Relaxed point defects in AsNa3Se3 (P213)

Each is one defect in a periodic cell, named by the atoms that it adds and removes. Nearby atoms may have rearranged, and its site needn't be the most stable one. Unless it was free, the lattice is the bulk crystal's, which may come from another functional.

One Se vacancy (As8Na24Se23, charge +2), relaxed in r2SCAN+rVV10:
55
Lattice="8.8138 8.8138 0 8.8138 0 -8.8138 0 8.8138 -8.8138" pbc="T T T"
Na 9.442 9.337 -17.17
As 15.122 15.654 -15.729
Se 14.311 13.277 -15.419
As 11.849 11.585 -15.23
Na 9.431 8.043 -13.829
Na 17.062 13.751 -13.826
Se 6.58 7.641 -13.499
Se 11.001 14.336 -13.1
Na 12.599 17.015 -12.658
Na 12.689 8.27 -12.63
Na 13.861 13.826 -12.556
Se 13.447 10.992 -11.927
Na 10.477 11.78 -11.489
As 6.772 10.657 -11.287
As 15.734 10.753 -11.218
Se 7.675 4.22 -11.05
Se 10.06 8.692 -11.061
Se 7.66 12.887 -11.097
As 10.743 6.382 -10.833
As 10.729 15.071 -10.79
Na 7.343 7.345 -10.307
Se 4.189 6.545 -10.058
Se 13.02 6.607 -10.072
Na 3.764 9.364 -9.462
Na 12.621 9.437 -9.411
Na 13.791 12.622 -9.356
Na 4.971 12.659 -9.426
Se 6.549 10.002 -8.984
Se 15.488 10.072 -8.888
Se 11.036 12.009 -8.596
Se 10.932 3.33 -8.464
Na 8.061 3.899 -8.276
Na 9.365 9.392 -8.284
Na 8.166 12.521 -8.222
Se 8.586 6.646 -7.617
Se 8.574 15.376 -7.625
Na 11.683 6.08 -7.378
Na 3.016 5.79 -7.327
As 6.32 6.836 -6.853
Se 5.722 4.504 -6.56
Se 11.912 8.953 -6.608
Se 3.051 9.235 -6.495
As 11.267 11.261 -6.333
Na 5.588 1.502 -5.86
Na 6.082 10.292 -5.783
Se 8.985 11.018 -5.641
Na 9.426 8.183 -5.078
Na 8.219 5.1 -4.934
Se 6.603 7.598 -4.588
Se 2.215 5.686 -4.314
Na 5.025 5.011 -3.768
Se 4.465 2.182 -3.111
Na 1.498 2.961 -3.04
Se 10.045 8.55 -2.235
Na 7.312 7.319 -1.522

One Se vacancy (As8Na24Se23, charge -2), loosely relaxed in r2SCAN+rVV10:
55
Lattice="8.8138 8.8138 0 8.8138 0 -8.8138 0 8.8138 -8.8138" pbc="T T T"
Na 9.457 9.312 -17.158
As 15.241 15.724 -15.741
Se 14.456 13.462 -15.413
As 10.983 10.995 -15.019
Na 9.504 8.176 -13.915
Na 17.088 13.807 -13.825
Se 6.667 7.769 -13.475
Se 11.022 14.325 -13.167
Na 12.686 8.193 -12.683
Na 13.862 13.846 -12.573
Na 12.648 17.024 -12.647
Se 13.415 10.984 -11.963
Na 10.32 11.735 -11.665
As 15.72 10.746 -11.287
Se 7.621 4.233 -11.063
Se 10.079 8.678 -11.066
Se 7.863 13.27 -11.053
As 6.642 10.907 -10.929
As 10.649 15.019 -10.878
As 10.771 6.357 -10.77
Na 7.261 7.623 -10.439
Se 4.236 6.578 -10.134
Se 13.066 6.579 -10.049
Na 3.772 9.374 -9.427
Na 12.65 9.44 -9.428
Na 4.891 12.582 -9.312
Na 13.857 12.673 -9.341
Se 15.501 10.029 -8.974
Se 6.541 9.845 -8.567
Se 11.08 11.99 -8.641
Se 10.957 3.09 -8.489
Na 9.406 9.422 -8.262
Na 8.172 3.841 -8.25
Na 8.174 12.572 -8.222
Se 8.678 6.666 -7.712
Se 8.737 15.411 -7.554
Na 3.12 5.845 -7.378
Na 11.725 5.751 -7.3
As 6.412 7.131 -7.044
Se 5.761 4.482 -6.582
Se 3.088 8.767 -6.624
Se 11.98 8.947 -6.626
As 11.375 11.278 -6.327
Na 5.436 10.431 -5.953
Na 5.725 1.62 -5.681
Se 9.09 11.053 -5.624
Na 9.458 8.21 -5.138
Na 8.179 5.148 -5.008
Se 6.626 7.748 -4.731
Se 2.22 5.604 -4.214
Na 5.092 4.933 -3.777
Se 4.331 2.149 -3.112
Na 1.493 2.924 -2.887
Se 9.985 8.515 -2.294
Na 7.368 7.243 -1.483

One Se vacancy (As8Na24Se23, charge +1, atomic moments summing to 0.5 μB), loosely relaxed in r2SCAN+rVV10:
55
Lattice="8.8138 8.8138 0 8.8138 0 -8.8138 0 8.8138 -8.8138" pbc="T T T"
Na 9.421 9.347 -17.155
As 15.183 15.723 -15.725
Se 14.383 13.458 -15.436
As 11.779 11.311 -15.213
Na 9.439 8.026 -13.828
Na 17.041 13.783 -13.841
Se 6.616 7.69 -13.447
Se 11.004 14.38 -13.064
Na 12.663 8.251 -12.656
Na 12.619 17.027 -12.651
Na 13.86 13.856 -12.582
Se 13.439 10.997 -11.958
Na 10.496 11.788 -11.552
As 6.789 10.677 -11.282
As 15.72 10.762 -11.234
Se 7.645 4.234 -11.058
Se 7.675 12.911 -11.098
Se 10.072 8.693 -11.05
As 10.748 6.376 -10.8
As 10.722 15.119 -10.779
Na 7.343 7.358 -10.327
Se 13.029 6.602 -10.068
Se 4.191 6.566 -10.048
Na 3.73 9.385 -9.414
Na 12.613 9.429 -9.419
Na 4.91 12.633 -9.375
Na 13.799 12.641 -9.357
Se 6.545 10.028 -8.973
Se 15.458 10.074 -8.918
Se 11.041 12.008 -8.605
Se 10.94 3.199 -8.508
Na 8.13 3.889 -8.289
Na 9.355 9.415 -8.282
Na 8.163 12.586 -8.215
Se 8.612 6.659 -7.615
Se 8.655 15.406 -7.61
Na 11.708 5.947 -7.359
Na 2.981 5.836 -7.326
As 6.338 6.841 -6.867
Se 5.746 4.508 -6.563
Se 11.899 8.953 -6.61
Se 2.929 8.94 -6.541
As 11.257 11.263 -6.334
Na 5.611 1.458 -5.872
Na 5.96 10.346 -5.867
Se 8.971 11.032 -5.644
Na 9.434 8.21 -5.064
Na 8.243 5.107 -4.946
Se 6.604 7.623 -4.605
Se 2.2 5.622 -4.261
Na 5.042 5.017 -3.763
Se 4.498 2.192 -3.136
Na 1.496 2.949 -2.968
Se 10.052 8.604 -2.238
Na 7.341 7.327 -1.483

One Se vacancy (As8Na24Se23, charge -1, atomic moments summing to 0.5 μB), relaxed in r2SCAN+rVV10:
55
Lattice="8.8138 8.8138 0 8.8138 0 -8.8138 0 8.8138 -8.8138" pbc="T T T"
Na 9.457 9.345 -17.127
As 15.228 15.715 -15.727
Se 14.435 13.462 -15.416
As 10.991 11.036 -15.034
Na 9.515 8.181 -13.915
Na 17.069 13.818 -13.821
Se 6.676 7.752 -13.448
Se 11.008 14.364 -13.112
Na 12.69 8.211 -12.665
Na 13.855 13.845 -12.588
Na 12.658 17.028 -12.643
Se 13.435 10.985 -11.972
Na 10.404 11.758 -11.676
As 6.738 10.764 -11.175
As 15.721 10.76 -11.248
Se 7.611 4.25 -11.06
Se 10.09 8.689 -11.058
Se 7.746 13.104 -11.053
As 10.769 6.369 -10.764
As 10.679 15.088 -10.824
Na 7.317 7.467 -10.374
Se 4.22 6.578 -10.107
Se 13.059 6.597 -10.036
Na 3.762 9.392 -9.425
Na 12.636 9.443 -9.422
Na 13.832 12.669 -9.369
Na 4.936 12.599 -9.349
Se 15.484 10.075 -8.921
Se 6.57 10.018 -8.833
Se 11.077 11.998 -8.636
Se 10.991 3.104 -8.516
Na 8.224 3.845 -8.283
Na 9.381 9.434 -8.274
Na 8.19 12.593 -8.205
Se 8.639 6.668 -7.648
Se 8.719 15.42 -7.585
Na 2.977 5.876 -7.362
Na 11.724 5.749 -7.307
As 6.362 6.918 -6.906
Se 5.743 4.552 -6.581
Se 3.127 8.812 -6.615
Se 11.943 8.957 -6.611
As 11.316 11.28 -6.33
Na 5.494 10.427 -5.988
Na 5.696 1.511 -5.812
Se 9.031 11.051 -5.644
Na 9.458 8.213 -5.091
Na 8.227 5.093 -4.955
Se 6.635 7.665 -4.642
Se 2.212 5.603 -4.206
Na 5.075 4.983 -3.738
Se 4.411 2.176 -3.155
Na 1.48 2.929 -2.896
Se 10.023 8.578 -2.257
Na 7.386 7.261 -1.472

One As vacancy (As7Na24Se24, charge -3), relaxed in r2SCAN+rVV10:
55
Lattice="8.8138 8.8138 0 8.8138 0 -8.8138 0 8.8138 -8.8138" pbc="T T T"
Na 9.703 9.664 -16.764
As 15.164 15.66 -15.646
Se 14.438 13.364 -15.441
Se 8.645 11.04 -14.412
Na 9.505 8.337 -13.859
Na 17.087 13.804 -13.753
Se 6.628 7.495 -13.343
Se 10.994 14.463 -13.104
Na 12.602 8.175 -12.666
Na 13.845 13.844 -12.598
Na 12.691 17.075 -12.632
Na 10.291 11.624 -12.184
Se 13.335 11.009 -12.003
As 7.003 10.792 -11.397
As 15.644 10.795 -11.316
Se 7.52 4.266 -11.01
Se 10.097 8.632 -10.965
Se 7.668 13.087 -11.008
As 10.778 15.128 -10.791
As 10.767 6.249 -10.612
Na 7.413 7.399 -10.227
Se 4.265 6.578 -10.142
Se 13.076 6.61 -9.995
Na 12.574 9.446 -9.456
Na 4.949 12.587 -9.449
Na 3.761 9.474 -9.289
Na 13.819 12.675 -9.341
Se 11.055 3.208 -8.997
Se 6.642 10.057 -9.026
Se 15.438 10.055 -9.041
Se 11.039 12 -8.628
Na 9.39 9.38 -8.231
Na 8.168 12.566 -8.178
Na 8.362 3.748 -8.148
Se 8.619 6.634 -7.578
Se 8.618 15.458 -7.586
Na 11.581 5.437 -7.351
Na 2.89 5.935 -7.349
As 6.223 7.007 -6.832
Se 5.492 4.73 -6.582
Se 3.263 8.584 -6.584
Se 11.996 9.023 -6.584
As 11.327 11.327 -6.33
Na 5.444 10.291 -6.022
Na 5.971 1.484 -5.897
Se 9.041 11.036 -5.615
Na 9.457 8.166 -5.057
Na 8.177 4.951 -5.048
Se 6.634 7.663 -4.537
Se 2.179 5.544 -4.084
Na 5.044 5.065 -3.734
Se 4.719 2.188 -3.294
Na 1.496 2.924 -2.852
Se 10.096 8.607 -2.153
Na 7.41 7.403 -1.438

One As vacancy (As7Na24Se24, charge -2, atomic moments summing to 0.6 μB), relaxed in r2SCAN+rVV10:
55
Lattice="8.8138 8.8138 0 8.8138 0 -8.8138 0 8.8138 -8.8138" pbc="T T T"
Na 9.603 9.488 -16.919
As 15.164 15.671 -15.663
Se 14.442 13.379 -15.423
Se 8.871 11.055 -14.567
Na 9.521 8.295 -13.89
Na 17.086 13.793 -13.769
Se 6.652 7.554 -13.368
Se 11.002 14.465 -13.098
Na 12.617 8.198 -12.682
Na 13.852 13.856 -12.588
Na 12.687 17.081 -12.643
Na 10.31 11.657 -12.147
Se 13.333 11.016 -11.986
As 6.919 10.784 -11.314
As 15.642 10.784 -11.318
Se 7.542 4.253 -11.019
Se 10.076 8.654 -10.975
Se 7.667 13.056 -11.022
As 10.776 15.132 -10.788
As 10.736 6.323 -10.66
Na 7.383 7.354 -10.271
Se 4.26 6.584 -10.124
Se 13.042 6.603 -9.998
Na 12.581 9.45 -9.444
Na 4.922 12.604 -9.389
Na 3.746 9.448 -9.302
Na 13.808 12.664 -9.344
Se 6.626 10.043 -9.026
Se 15.442 10.032 -9.046
Se 11.017 3.156 -8.815
Se 11.042 11.998 -8.617
Na 8.29 3.762 -8.193
Na 9.401 9.391 -8.215
Na 8.188 12.58 -8.173
Se 8.603 6.647 -7.601
Se 8.617 15.443 -7.6
Na 11.619 5.54 -7.337
Na 2.926 5.937 -7.331
As 6.255 6.956 -6.823
Se 5.547 4.667 -6.566
Se 3.238 8.624 -6.595
Se 12.006 9.026 -6.582
As 11.33 11.328 -6.319
Na 5.436 10.303 -5.97
Na 6.04 1.497 -5.88
Se 9.042 11.033 -5.614
Na 8.217 4.945 -5.055
Na 9.463 8.178 -5.052
Se 6.639 7.652 -4.542
Se 2.172 5.581 -4.109
Na 5.043 5.079 -3.732
Se 4.642 2.215 -3.228
Na 1.48 2.955 -2.795
Se 10.085 8.609 -2.174
Na 7.388 7.365 -1.46

One interstitial Se atom (As8Na24Se25, charge -2), loosely relaxed in r2SCAN+rVV10:
57
Lattice="8.8138 8.8138 0 8.8138 0 -8.8138 0 8.8138 -8.8138" pbc="T T T"
Na 9.501 9.445 -16.914
As 15.856 16.673 -15.524
Se 13.991 12.544 -15.279
As 11.783 11.385 -15.172
Se 8.764 11.015 -14.428
Na 16.873 13.736 -13.91
Na 9.491 8.335 -13.778
Se 6.646 7.308 -13.184
Se 10.969 14.46 -13.084
Na 13.776 13.696 -12.656
Na 12.733 17 -12.743
Na 12.646 8.177 -12.645
Na 10.214 11.69 -12.014
Se 13.243 10.894 -11.763
As 6.894 10.731 -11.372
As 15.633 10.789 -11.372
Se 7.585 4.218 -11.06
As 10.419 6.313 -11.017
Se 10.131 8.726 -11.012
Se 7.559 13.032 -10.998
As 10.731 15.168 -10.79
Se 12.675 6.318 -10.341
Na 7.411 7.365 -10.333
Se 4.221 6.575 -10.122
Na 3.807 9.422 -9.452
Na 12.793 9.145 -9.371
Na 4.98 12.626 -9.358
Na 13.718 12.586 -9.387
Se 6.638 9.944 -9.087
Se 15.588 10.101 -9.091
Se 11.076 3.112 -8.621
Se 10.914 12.1 -8.608
Na 9.438 9.429 -8.274
Na 8.014 12.536 -8.16
Na 8.241 3.705 -8.137
Se 14.211 6.835 -7.933
Se 8.684 6.603 -7.616
Se 8.881 15.335 -7.585
Na 2.936 6.01 -7.394
Na 11.684 5.766 -7.275
As 6.405 6.886 -6.857
Se 5.518 4.662 -6.681
Se 3.303 8.974 -6.556
Se 11.997 9.168 -6.609
As 11.203 11.41 -6.333
Na 5.935 1.733 -5.888
Na 6.026 10.003 -5.803
Se 8.921 10.999 -5.639
Na 8.205 4.891 -4.972
Na 9.488 8.182 -5.042
Se 1.987 5.632 -4.457
Se 6.676 7.47 -4.524
Na 4.895 4.94 -3.868
Se 4.563 2.134 -3.226
Na 1.464 2.941 -2.986
Se 10.067 8.655 -2.185
Na 7.38 7.248 -1.281

One interstitial Se atom (As8Na24Se25, charge -1, atomic moments summing to 0.6 μB), loosely relaxed in r2SCAN+rVV10:
57
Lattice="8.8138 8.8138 0 8.8138 0 -8.8138 0 8.8138 -8.8138" pbc="T T T"
Na 9.458 9.386 -17.083
Se 14.374 12.9 -15.354
As 15.874 16.682 -15.437
As 11.343 11.324 -15.207
Se 9.01 10.983 -14.48
Na 16.901 13.726 -13.909
Na 9.592 8.215 -13.791
Se 6.729 7.398 -13.103
Se 10.982 14.416 -13.08
Na 12.664 8.203 -12.651
Na 13.822 13.75 -12.687
Na 12.735 16.986 -12.744
Se 13.29 10.954 -11.909
Na 10.252 11.737 -11.775
As 15.634 10.753 -11.373
As 6.867 10.722 -11.346
Se 7.591 4.181 -11.051
As 10.489 6.327 -10.966
Se 10.106 8.725 -11.021
Se 7.569 13.024 -11.008
As 10.723 15.147 -10.79
Na 7.432 7.317 -10.274
Se 12.733 6.421 -10.233
Se 4.206 6.582 -10.11
Na 12.628 9.325 -9.451
Na 3.77 9.416 -9.489
Na 4.96 12.586 -9.361
Na 13.734 12.616 -9.426
Se 6.61 9.934 -9.097
Se 15.477 10.004 -9.094
Se 10.997 3.129 -8.698
Se 10.95 12.068 -8.627
Na 9.407 9.413 -8.258
Na 8.172 3.711 -8.215
Na 8.05 12.566 -8.138
Se 14.23 6.645 -7.679
Se 8.662 6.586 -7.611
Se 8.903 15.405 -7.557
Na 2.95 5.95 -7.374
Na 11.566 5.758 -7.28
As 6.383 6.863 -6.861
Se 5.571 4.599 -6.648
Se 3.256 9.035 -6.59
Se 12.033 9.099 -6.64
As 11.238 11.344 -6.35
Na 5.832 1.704 -5.922
Na 5.924 10.162 -5.84
Se 8.969 10.956 -5.638
Na 9.493 8.153 -5.062
Na 8.221 4.918 -4.96
Se 6.651 7.521 -4.563
Se 2.064 5.606 -4.4
Na 4.933 4.972 -3.808
Se 4.557 2.144 -3.228
Na 1.445 2.922 -3.011
Se 10.061 8.625 -2.235
Na 7.309 7.178 -1.271

One interstitial Na atom (As8Na25Se24, charge +1), loosely relaxed in r2SCAN+rVV10:
57
Lattice="8.8138 8.8138 0 8.8138 0 -8.8138 0 8.8138 -8.8138" pbc="T T T"
Na 9.34 9.362 -17.053
As 15.333 15.523 -15.52
Se 14.434 13.322 -15.335
As 11.262 11.253 -15.182
Se 8.97 11.01 -14.466
Na 9.486 8.175 -13.875
Na 17.092 13.717 -13.716
Se 6.695 7.57 -13.304
Se 10.992 14.465 -13.056
Na 12.648 8.204 -12.711
Na 12.658 17.048 -12.627
Na 13.842 13.893 -12.544
Se 13.363 11.059 -12.137
Na 10.202 11.818 -11.838
As 15.632 10.769 -11.374
As 6.837 10.758 -11.259
Se 7.592 4.194 -11.005
Se 9.993 8.637 -11.03
Se 7.582 13.038 -10.985
As 10.641 6.327 -10.797
As 10.738 15.158 -10.763
Na 7.301 7.325 -10.262
Se 12.968 6.506 -10.163
Se 4.204 6.615 -10.048
Na 12.28 9.84 -9.841
Na 3.732 9.437 -9.45
Na 13.802 12.714 -9.359
Na 4.958 12.622 -9.344
Se 15.374 10.101 -9.053
Se 6.568 10.014 -8.986
Se 11.006 3.139 -8.657
Se 10.986 12.06 -8.654
Na 8.172 3.756 -8.168
Na 13.718 8.155 -8.213
Na 9.334 9.36 -8.222
Na 8.147 12.531 -8.157
Se 8.624 6.579 -7.611
Se 8.723 15.344 -7.575
Na 11.553 5.692 -7.271
Na 2.931 5.91 -7.337
As 6.349 6.844 -6.865
Se 5.574 4.578 -6.577
Se 3.134 8.966 -6.621
Se 11.846 9.015 -6.521
As 11.255 11.359 -6.366
Na 5.866 10.248 -5.95
Na 5.931 1.571 -5.712
Se 8.997 11.031 -5.637
Na 8.215 4.978 -4.968
Na 9.418 8.185 -5.005
Se 6.618 7.603 -4.593
Se 2.157 5.621 -4.245
Na 5.006 5.006 -3.771
Se 4.545 2.185 -3.158
Na 1.487 2.891 -2.92
Se 10.051 8.646 -2.172
Na 7.477 7.269 -1.6

One interstitial As atom (As9Na24Se24, charge +3), relaxed in r2SCAN+rVV10:
57
Lattice="8.8138 8.8138 0 8.8138 0 -8.8138 0 8.8138 -8.8138" pbc="T T T"
As 15.074 15.678 -15.775
Na 7.54 9.468 -15.624
Se 14.413 13.422 -15.435
As 11.502 11.223 -15.201
Se 9.335 11.146 -14.283
Na 17.107 13.879 -13.849
Na 9.562 8.115 -13.749
Se 6.606 7.756 -13.538
Se 10.982 14.673 -12.905
Na 12.733 8.209 -12.61
Na 13.868 13.896 -12.589
Na 12.713 17.07 -12.623
Se 13.414 11.032 -12.169
As 15.753 10.862 -11.587
Na 10.381 11.741 -11.609
As 6.865 10.778 -11.276
Se 7.657 4.286 -11.11
Se 7.654 13.033 -11.061
Se 10.157 8.626 -11.019
As 10.781 6.311 -10.82
As 10.894 15.019 -10.559
Na 7.484 7.366 -10.321
Se 4.355 6.503 -9.99
Se 13.037 6.537 -10.023
Na 4.131 9.318 -9.483
Na 12.65 9.401 -9.477
Se 15.529 9.983 -9.354
Na 13.917 12.553 -9.417
Na 5.068 12.656 -9.366
Se 6.786 10.065 -8.973
Se 11.012 2.883 -8.745
Se 11.099 11.994 -8.716
As 1.005 9.388 -8.496
Na 8.263 3.814 -8.291
Na 9.493 9.372 -8.297
Na 8.287 12.612 -8.252
Se 8.62 15.535 -7.665
Se 8.777 6.589 -7.617
Na 3.147 5.662 -7.262
Na 11.773 6.077 -7.336
As 6.478 6.784 -6.93
Se 2.956 8.805 -6.926
Se 5.818 4.47 -6.623
Se 11.999 9.028 -6.611
As 11.275 11.326 -6.424
Na 6.104 10.347 -5.968
Se 9.033 11.075 -5.667
Na 5.25 1.889 -5.525
Na 9.436 8.243 -5.15
Na 8.33 5.025 -4.967
Se 6.632 7.636 -4.681
Se 2.291 5.681 -4.319
Na 5.1 5.045 -3.768
Na 1.516 3.104 -3.108
Se 4.484 2.241 -2.928
Se 10.167 8.614 -1.931
Na 7.269 7.235 -1.605

One interstitial As atom (As9Na24Se24, charge +2, atomic moments summing to 0.5 μB), relaxed in r2SCAN+rVV10:
57
Lattice="8.8138 8.8138 0 8.8138 0 -8.8138 0 8.8138 -8.8138" pbc="T T T"
Na 7.869 9.246 -15.845
As 15.135 15.586 -15.809
Se 14.391 13.363 -15.41
As 11.46 11.289 -15.149
Se 9.245 11.1 -14.298
Na 9.706 8.137 -13.782
Na 17.112 13.856 -13.821
Se 6.682 7.74 -13.611
Se 11.013 14.592 -13.042
Na 12.74 17.081 -12.667
Na 13.887 13.896 -12.594
Na 12.792 8.236 -12.536
Se 13.363 11.085 -12.121
Na 10.364 11.77 -11.632
As 15.65 10.851 -11.412
As 6.912 10.778 -11.301
Se 7.635 4.28 -11.047
Se 10.11 8.608 -11.015
Se 7.639 13.05 -11.042
As 10.743 6.298 -10.803
As 10.802 15.137 -10.75
Na 7.457 7.335 -10.302
Se 4.253 6.606 -10.082
Se 12.99 6.539 -9.98
Na 12.506 9.45 -9.478
Na 5.073 12.639 -9.383
Na 13.806 12.662 -9.403
Na 4.188 9.321 -9.336
Se 15.24 10.083 -9.168
Se 6.824 10.055 -9.001
Se 11.06 2.803 -8.807
As 1.288 9.343 -8.766
Se 11.049 12.029 -8.686
Na 9.49 9.35 -8.279
Na 8.218 3.704 -8.239
Na 8.245 12.557 -8.217
Se 8.659 15.388 -7.71
Se 8.741 6.533 -7.633
Na 2.989 5.875 -7.335
Na 11.795 6.096 -7.273
As 6.463 6.835 -6.872
Se 5.666 4.578 -6.616
Se 11.993 9.052 -6.608
Se 3.362 9.013 -6.487
As 11.28 11.355 -6.398
Na 6.066 10.284 -5.879
Na 5.466 1.793 -5.672
Se 9.025 11.058 -5.65
Na 9.473 8.202 -5.22
Na 8.296 4.994 -4.968
Se 6.724 7.596 -4.595
Se 2.288 5.646 -4.286
Na 5.082 5.027 -3.75
Na 1.49 3.055 -3.074
Se 4.549 2.187 -3.006
Se 9.996 8.715 -2.25
Na 7.222 7.34 -1.51

Se in place of one Na atom (As8Na23Se25, charge +1), relaxed in r2SCAN+rVV10:
56
Lattice="8.8138 8.8138 0 8.8138 0 -8.8138 0 8.8138 -8.8138" pbc="T T T"
Se 8.33 9.244 -16.47
As 15.08 15.632 -15.626
Se 14.459 13.345 -15.425
As 11.335 11.32 -15.205
Se 8.999 11.141 -14.475
Na 9.52 8.259 -13.761
Na 17.108 13.777 -13.741
Se 6.695 7.494 -13.372
Se 11.053 14.355 -13.09
Na 12.715 8.247 -12.628
Na 13.871 13.837 -12.566
Na 12.666 17.05 -12.629
Se 13.56 10.952 -11.807
Na 10.299 11.781 -11.69
As 15.922 10.82 -11.473
As 6.839 10.733 -11.274
Se 7.752 4.224 -10.976
Se 10.085 8.699 -10.982
Se 7.639 12.999 -10.99
As 10.767 6.378 -10.802
As 10.746 15.15 -10.823
Na 7.343 7.385 -10.282
Se 4.214 6.642 -10.079
Se 13.051 6.619 -10.071
Na 3.519 9.426 -9.381
Na 12.456 9.415 -9.411
Na 4.983 12.653 -9.41
Na 13.785 12.734 -9.382
Se 15.398 9.912 -9.176
Se 6.516 9.997 -9.004
Se 11.086 3.231 -8.637
Se 11.014 12.057 -8.627
Na 8.286 3.791 -8.174
Na 9.347 9.394 -8.223
Na 8.137 12.442 -8.179
Se 8.534 15.527 -7.85
Se 8.665 6.61 -7.655
Na 2.978 5.979 -7.39
Na 11.731 5.882 -7.35
As 6.376 6.832 -6.938
Se 5.635 4.557 -6.622
Se 12.03 9.018 -6.602
Se 3.149 9.021 -6.516
As 11.33 11.324 -6.357
Na 5.862 10.231 -5.947
Na 5.909 1.397 -5.779
Se 9.045 11.043 -5.639
Na 9.505 8.175 -5.108
Na 8.245 5.053 -4.965
Se 6.645 7.619 -4.668
Se 2.224 5.697 -4.29
Na 5.042 5.036 -3.803
Se 4.574 2.206 -3.211
Na 1.632 2.933 -2.934
Se 10.035 8.594 -2.301
Na 7.372 7.231 -1.781

Se in place of one Na atom (As8Na23Se25, charge +3), loosely relaxed in r2SCAN+rVV10:
56
Lattice="8.8138 8.8138 0 8.8138 0 -8.8138 0 8.8138 -8.8138" pbc="T T T"
Se 9.245 9.208 -17.21
As 15.016 15.933 -15.641
Se 14.563 13.585 -15.545
As 11.251 11.204 -15.203
Se 8.962 10.967 -14.533
Na 9.446 8.208 -13.783
Na 17.042 13.806 -13.757
Se 6.621 7.646 -13.381
Se 10.904 14.625 -12.882
Na 12.639 8.229 -12.675
Na 13.822 13.857 -12.616
Na 12.683 17.06 -12.644
Se 13.548 10.957 -11.876
Na 10.229 11.689 -11.699
As 15.895 10.822 -11.423
As 6.802 10.733 -11.238
Se 7.675 4.247 -10.987
Se 10.077 8.702 -11.008
Se 7.608 12.993 -11.04
As 10.705 6.382 -10.828
As 10.807 14.986 -10.522
Na 7.413 7.401 -10.222
Se 12.98 6.573 -10.068
Se 4.25 6.607 -10.013
Na 12.514 9.383 -9.449
Na 3.838 9.451 -9.439
Na 4.965 12.653 -9.417
Na 13.823 12.68 -9.384
Se 15.669 9.878 -9.088
Se 6.605 10.048 -8.933
Se 10.99 3.073 -8.667
Se 11.039 12.014 -8.636
Na 8.213 3.803 -8.152
Na 9.407 9.386 -8.238
Na 8.199 12.487 -8.234
Se 8.54 15.691 -7.735
Se 8.71 6.596 -7.588
Na 11.69 5.934 -7.448
Na 3.08 5.779 -7.241
As 6.404 6.809 -6.912
Se 2.999 8.89 -6.725
Se 5.671 4.524 -6.603
Se 12.006 9.006 -6.605
As 11.326 11.311 -6.345
Na 5.95 10.244 -5.936
Na 5.791 1.59 -5.74
Se 9.045 11.034 -5.598
Na 9.397 8.196 -5.141
Na 8.218 4.965 -4.973
Se 6.581 7.623 -4.65
Se 2.166 5.702 -4.312
Na 4.976 5.01 -3.807
Se 4.499 2.19 -3.121
Na 1.577 3.094 -3.016
Se 9.917 8.537 -1.898
Na 7.102 7.098 -1.723

Se in place of one Na atom (As8Na23Se25, charge -1), loosely relaxed in r2SCAN+rVV10:
56
Lattice="8.8138 8.8138 0 8.8138 0 -8.8138 0 8.8138 -8.8138" pbc="T T T"
As 15.361 15.701 -15.69
Se 14.421 13.461 -15.437
As 11.521 11.307 -15.187
Se 9.289 11.148 -14.267
Na 9.459 8.262 -14.219
Na 17.089 13.752 -13.75
Se 6.702 7.539 -13.355
Se 11.064 14.436 -13.091
Na 12.635 8.242 -12.654
Na 12.696 17.048 -12.652
Na 13.898 13.869 -12.597
Se 13.328 11.05 -12.09
Na 10.367 11.824 -11.636
As 15.629 10.688 -11.519
As 6.844 10.744 -11.306
Se 9.976 8.593 -11.098
Se 7.637 13.009 -10.999
Se 7.63 4.081 -10.936
As 10.683 6.299 -10.798
As 10.793 15.187 -10.816
Na 7.341 7.298 -10.333
Se 4.261 6.579 -10.061
Se 12.955 6.638 -10.093
Na 12.312 9.43 -9.525
Na 3.585 9.437 -9.386
Se 15.119 9.552 -9.444
Na 13.88 12.548 -9.364
Na 5.027 12.705 -9.392
Se 6.55 9.991 -9.04
Se 11.042 11.991 -8.658
Se 11.178 3.242 -8.62
Na 9.334 9.384 -8.288
Na 8.433 3.915 -8.187
Na 8.138 12.477 -8.142
Se 7.897 1.296 -7.577
Se 8.658 6.676 -7.599
Se 8.775 15.17 -7.57
Na 2.968 5.933 -7.366
Na 11.814 5.906 -7.36
As 6.365 6.904 -6.849
Se 5.637 4.626 -6.6
Se 3.296 8.988 -6.582
Se 11.981 8.989 -6.624
As 11.287 11.283 -6.368
Na 5.892 10.316 -5.914
Na 5.783 1.417 -5.757
Se 9.012 10.983 -5.64
Na 9.499 8.165 -5.056
Na 8.26 5.008 -4.968
Se 6.656 7.591 -4.559
Se 2.201 5.587 -4.254
Na 5.045 5.074 -3.765
Se 4.556 2.227 -3.184
Na 1.506 2.899 -2.832
Se 10.128 8.652 -2.26
Na 7.695 7.17 -1.415
